Relaxed structures from a DFT study of CH3C adsorbed on Rh(211)

They can include metastable forms and reference structures, such as a clean host or a free molecule. Learned potentials proposed many of the starting structures, and made any amorphous part.

A slab (C2H3Rh72), relaxed in rev-vdW-DF2 with the first 36 atoms held:
77
Lattice="10.4379 0 0 -2.0876 10.227 0 0 0 25" pbc="T T F"
Rh 9.394 0.852 6
Rh 7.307 2.557 6
Rh 5.219 4.261 6
Rh 3.131 5.966 6
Rh 1.044 7.67 6
Rh -1.044 9.375 6
Rh 3.479 0 6.778
Rh 1.392 1.704 6.778
Rh -0.696 3.409 6.778
Rh 7.654 5.114 6.778
Rh 5.567 6.818 6.778
Rh 3.479 8.523 6.778
Rh 5.915 0.852 7.556
Rh 3.827 2.557 7.556
Rh 1.74 4.261 7.556
Rh -0.348 5.966 7.556
Rh 8.002 7.67 7.556
Rh 5.915 9.375 7.556
Rh 0 0 8.334
Rh 8.35 1.704 8.334
Rh 6.263 3.409 8.334
Rh 4.175 5.114 8.334
Rh 2.088 6.818 8.334
Rh 0 8.523 8.334
Rh 2.436 0.852 9.112
Rh 0.348 2.557 9.112
Rh 8.698 4.261 9.112
Rh 6.611 5.966 9.112
Rh 4.523 7.67 9.112
Rh 2.436 9.375 9.112
Rh 6.959 0 9.89
Rh 4.871 1.704 9.89
Rh 2.783 3.409 9.89
Rh 0.696 5.114 9.89
Rh -1.392 6.818 9.89
Rh 6.959 8.523 9.89
Rh 9.385 0.837 10.656
Rh 7.295 2.543 10.659
Rh 5.211 4.252 10.66
Rh 3.12 5.951 10.659
Rh 1.03 7.658 10.656
Rh -1.052 9.365 10.654
Rh 1.377 1.685 11.394
Rh 9.721 3.383 11.392
Rh 7.641 5.096 11.406
Rh 5.552 6.802 11.406
Rh 3.458 8.497 11.392
Rh 1.375 10.209 11.394
Rh 5.912 0.85 12.178
Rh 3.826 2.556 12.178
Rh 1.738 4.258 12.178
Rh -0.362 5.961 12.172
Rh 8.007 7.676 12.177
Rh 5.913 9.36 12.172
Rh 8.349 1.688 13.033
Rh 2.071 6.813 13.033
Rh -0.006 8.529 13.03
Rh -2.08 10.222 13.03
Rh 6.265 3.407 13.052
Rh 4.173 5.116 13.052
Rh 2.432 0.848 13.701
Rh 0.345 2.544 13.694
Rh 8.708 4.211 13.686
Rh 4.472 7.669 13.686
Rh 2.423 9.37 13.694
Rh 6.568 5.913 13.762
Rh 4.836 1.663 14.416
Rh 2.749 3.367 14.416
Rh 0.658 5.066 14.416
Rh 4.832 10.181 14.416
Rh -1.365 6.768 14.484
Rh 6.905 8.539 14.484
C 7.309 6.821 15.367
C 7.016 6.461 16.789
H 7.304 5.416 16.991
H 5.94 6.571 17.002
H 7.577 7.116 17.477

A slab (C2H3Rh72), relaxed in rev-vdW-DF2 with the first 36 atoms held:
77
Lattice="10.4379 0 0 -2.0876 10.227 0 0 0 25" pbc="T T F"
Rh 9.394 0.852 6
Rh 7.307 2.557 6
Rh 5.219 4.261 6
Rh 3.131 5.966 6
Rh 1.044 7.67 6
Rh -1.044 9.375 6
Rh 3.479 0 6.778
Rh 1.392 1.704 6.778
Rh -0.696 3.409 6.778
Rh 7.654 5.114 6.778
Rh 5.567 6.818 6.778
Rh 3.479 8.523 6.778
Rh 5.915 0.852 7.556
Rh 3.827 2.557 7.556
Rh 1.74 4.261 7.556
Rh -0.348 5.966 7.556
Rh 8.002 7.67 7.556
Rh 5.915 9.375 7.556
Rh 0 0 8.334
Rh 8.35 1.704 8.334
Rh 6.263 3.409 8.334
Rh 4.175 5.114 8.334
Rh 2.088 6.818 8.334
Rh 0 8.523 8.334
Rh 2.436 0.852 9.112
Rh 0.348 2.557 9.112
Rh 8.698 4.261 9.112
Rh 6.611 5.966 9.112
Rh 4.523 7.67 9.112
Rh 2.436 9.375 9.112
Rh 6.959 0 9.89
Rh 4.871 1.704 9.89
Rh 2.783 3.409 9.89
Rh 0.696 5.114 9.89
Rh -1.392 6.818 9.89
Rh 6.959 8.523 9.89
Rh 7.301 2.55 10.649
Rh 5.214 4.254 10.649
Rh 9.381 0.839 10.652
Rh 3.122 5.95 10.652
Rh 1.035 7.659 10.661
Rh -1.053 9.364 10.661
Rh 1.374 1.67 11.399
Rh 9.724 3.382 11.397
Rh 7.637 5.092 11.391
Rh 5.544 6.795 11.397
Rh 3.449 8.498 11.399
Rh 1.379 10.211 11.391
Rh 5.907 0.858 12.172
Rh 3.835 2.55 12.172
Rh 1.737 4.254 12.172
Rh -0.351 5.968 12.184
Rh 8.005 7.668 12.184
Rh 5.909 9.37 12.172
Rh 10.402 0.005 13.02
Rh 8.343 1.703 13.041
Rh 6.262 3.409 13.038
Rh 4.176 5.106 13.041
Rh 2.099 6.784 13.02
Rh -0.02 8.498 13.111
Rh 0.34 2.542 13.701
Rh 8.684 4.241 13.691
Rh 6.594 5.948 13.691
Rh 4.51 7.659 13.701
Rh 2.416 0.879 13.79
Rh 2.466 9.361 13.79
Rh 4.887 1.724 14.426
Rh 2.749 3.382 14.415
Rh 0.652 5.062 14.413
Rh 8.975 6.731 14.435
Rh 6.917 8.469 14.414
Rh 4.852 10.188 14.415
C 0.718 9.401 14.723
C 0.48 9.108 16.165
H 0.793 8.076 16.401
H -0.592 9.216 16.406
H 1.054 9.801 16.803

A slab (C2H3Rh72), relaxed in rev-vdW-DF2 with the first 36 atoms held:
77
Lattice="10.4379 0 0 -2.0876 10.227 0 0 0 25" pbc="T T F"
Rh 9.394 0.852 6
Rh 7.307 2.557 6
Rh 5.219 4.261 6
Rh 3.131 5.966 6
Rh 1.044 7.67 6
Rh -1.044 9.375 6
Rh 3.479 0 6.778
Rh 1.392 1.704 6.778
Rh -0.696 3.409 6.778
Rh 7.654 5.114 6.778
Rh 5.567 6.818 6.778
Rh 3.479 8.523 6.778
Rh 5.915 0.852 7.556
Rh 3.827 2.557 7.556
Rh 1.74 4.261 7.556
Rh -0.348 5.966 7.556
Rh 8.002 7.67 7.556
Rh 5.915 9.375 7.556
Rh 0 0 8.334
Rh 8.35 1.704 8.334
Rh 6.263 3.409 8.334
Rh 4.175 5.114 8.334
Rh 2.088 6.818 8.334
Rh 0 8.523 8.334
Rh 2.436 0.852 9.112
Rh 0.348 2.557 9.112
Rh 8.698 4.261 9.112
Rh 6.611 5.966 9.112
Rh 4.523 7.67 9.112
Rh 2.436 9.375 9.112
Rh 6.959 0 9.89
Rh 4.871 1.704 9.89
Rh 2.783 3.409 9.89
Rh 0.696 5.114 9.89
Rh -1.392 6.818 9.89
Rh 6.959 8.523 9.89
Rh 9.384 0.836 10.656
Rh 7.291 2.538 10.655
Rh 5.205 4.248 10.656
Rh 3.119 5.953 10.652
Rh 1.034 7.658 10.653
Rh -1.054 9.36 10.652
Rh 1.372 1.681 11.393
Rh 9.72 3.38 11.4
Rh 7.631 5.087 11.4
Rh 5.547 6.794 11.393
Rh 3.454 8.492 11.401
Rh 1.366 10.196 11.401
Rh -0.36 5.95 12.149
Rh 5.914 0.851 12.173
Rh 3.821 2.558 12.179
Rh 1.734 4.26 12.178
Rh 8.003 7.664 12.178
Rh 5.917 9.369 12.179
Rh 8.354 1.704 13.038
Rh 6.262 3.413 13.038
Rh 4.149 5.121 13.034
Rh -2.075 10.203 13.034
Rh 2.078 6.846 13.118
Rh 0.03 8.519 13.117
Rh 2.425 0.865 13.701
Rh 0.332 2.518 13.688
Rh 8.681 4.24 13.692
Rh 6.576 5.942 13.688
Rh 4.537 7.662 13.701
Rh 2.477 9.426 13.707
Rh 4.846 1.696 14.416
Rh 2.725 3.369 14.413
Rh 0.659 5.091 14.426
Rh 9.032 6.778 14.425
Rh 6.931 8.458 14.413
Rh 4.868 10.201 14.416
C 0.651 7.189 14.653
H 1.771 8.582 15.903
C 1.081 7.716 16.005
H 1.615 6.944 16.584
H 0.213 8.063 16.593

A slab (C2H3Rh72), relaxed in rev-vdW-DF2 with the first 36 atoms held:
77
Lattice="10.4379 0 0 -2.0876 10.227 0 0 0 25" pbc="T T F"
Rh 9.394 0.852 6
Rh 7.307 2.557 6
Rh 5.219 4.261 6
Rh 3.131 5.966 6
Rh 1.044 7.67 6
Rh -1.044 9.375 6
Rh 3.479 0 6.778
Rh 1.392 1.704 6.778
Rh -0.696 3.409 6.778
Rh 7.654 5.114 6.778
Rh 5.567 6.818 6.778
Rh 3.479 8.523 6.778
Rh 5.915 0.852 7.556
Rh 3.827 2.557 7.556
Rh 1.74 4.261 7.556
Rh -0.348 5.966 7.556
Rh 8.002 7.67 7.556
Rh 5.915 9.375 7.556
Rh 0 0 8.334
Rh 8.35 1.704 8.334
Rh 6.263 3.409 8.334
Rh 4.175 5.114 8.334
Rh 2.088 6.818 8.334
Rh 0 8.523 8.334
Rh 2.436 0.852 9.112
Rh 0.348 2.557 9.112
Rh 8.698 4.261 9.112
Rh 6.611 5.966 9.112
Rh 4.523 7.67 9.112
Rh 2.436 9.375 9.112
Rh 6.959 0 9.89
Rh 4.871 1.704 9.89
Rh 2.783 3.409 9.89
Rh 0.696 5.114 9.89
Rh -1.392 6.818 9.89
Rh 6.959 8.523 9.89
Rh 9.383 0.836 10.656
Rh 7.291 2.538 10.655
Rh 5.205 4.248 10.656
Rh 3.119 5.953 10.652
Rh 1.034 7.658 10.653
Rh -1.054 9.36 10.652
Rh 1.372 1.681 11.393
Rh 9.72 3.38 11.4
Rh 7.631 5.087 11.4
Rh 5.547 6.794 11.393
Rh 3.454 8.492 11.401
Rh 1.366 10.196 11.401
Rh -0.36 5.95 12.149
Rh 5.914 0.851 12.173
Rh 3.821 2.558 12.179
Rh 1.734 4.26 12.178
Rh 8.002 7.664 12.178
Rh 5.917 9.369 12.179
Rh 8.354 1.704 13.038
Rh 6.261 3.413 13.038
Rh 4.149 5.121 13.034
Rh -2.075 10.203 13.034
Rh 2.078 6.846 13.117
Rh 0.029 8.519 13.117
Rh 2.424 0.865 13.701
Rh 0.332 2.518 13.688
Rh 8.681 4.24 13.692
Rh 6.576 5.942 13.688
Rh 4.537 7.662 13.701
Rh 2.477 9.425 13.707
Rh 4.846 1.696 14.416
Rh 2.725 3.369 14.413
Rh 0.659 5.091 14.425
Rh 9.031 6.777 14.425
Rh 6.931 8.457 14.413
Rh 4.868 10.2 14.416
C 0.65 7.19 14.652
H 1.813 8.546 15.905
C 1.078 7.716 16.005
H 1.563 6.927 16.605
H 0.217 8.113 16.57

A slab (C2H3Rh72), relaxed in rev-vdW-DF2 with the first 36 atoms held:
77
Lattice="10.4379 0 0 -2.0876 10.227 0 0 0 25" pbc="T T F"
Rh 9.394 0.852 6
Rh 7.307 2.557 6
Rh 5.219 4.261 6
Rh 3.131 5.966 6
Rh 1.044 7.67 6
Rh -1.044 9.375 6
Rh 3.479 0 6.778
Rh 1.392 1.704 6.778
Rh -0.696 3.409 6.778
Rh 7.654 5.114 6.778
Rh 5.567 6.818 6.778
Rh 3.479 8.523 6.778
Rh 5.915 0.852 7.556
Rh 3.827 2.557 7.556
Rh 1.74 4.261 7.556
Rh -0.348 5.966 7.556
Rh 8.002 7.67 7.556
Rh 5.915 9.375 7.556
Rh 0 0 8.334
Rh 8.35 1.704 8.334
Rh 6.263 3.409 8.334
Rh 4.175 5.114 8.334
Rh 2.088 6.818 8.334
Rh 0 8.523 8.334
Rh 2.436 0.852 9.112
Rh 0.348 2.557 9.112
Rh 8.698 4.261 9.112
Rh 6.611 5.966 9.112
Rh 4.523 7.67 9.112
Rh 2.436 9.375 9.112
Rh 6.959 0 9.89
Rh 4.871 1.704 9.89
Rh 2.783 3.409 9.89
Rh 0.696 5.114 9.89
Rh -1.392 6.818 9.89
Rh 6.959 8.523 9.89
Rh 9.383 0.838 10.658
Rh 7.293 2.545 10.656
Rh 5.211 4.251 10.653
Rh 3.122 5.95 10.656
Rh 1.032 7.656 10.658
Rh -1.052 9.365 10.66
Rh 1.377 1.688 11.405
Rh 9.72 3.384 11.391
Rh 7.638 5.095 11.393
Rh 5.552 6.798 11.393
Rh 3.459 8.496 11.391
Rh 1.378 10.209 11.405
Rh 5.899 0.847 12.171
Rh 3.831 2.562 12.179
Rh 1.738 4.245 12.171
Rh -0.351 5.963 12.176
Rh 8.001 7.668 12.176
Rh 5.913 9.371 12.176
Rh 10.434 0.001 13.05
Rh 8.334 1.699 13.032
Rh 6.256 3.416 13.03
Rh 4.183 5.108 13.03
Rh 2.085 6.801 13.032
Rh 0.002 8.519 13.05
Rh 0.295 2.555 13.686
Rh 8.685 4.255 13.693
Rh 6.607 5.962 13.7
Rh 4.52 7.656 13.693
Rh 2.445 9.322 13.686
Rh 2.392 0.799 13.758
Rh 0.654 5.067 14.415
Rh 9.011 6.776 14.415
Rh 6.924 8.479 14.415
Rh 4.834 10.177 14.416
Rh 4.905 1.655 14.485
Rh 2.729 3.432 14.485
C 3.139 1.714 15.358
H 2.164 0.496 16.836
C 2.85 1.359 16.784
H 3.778 1.094 17.317
H 2.379 2.207 17.309
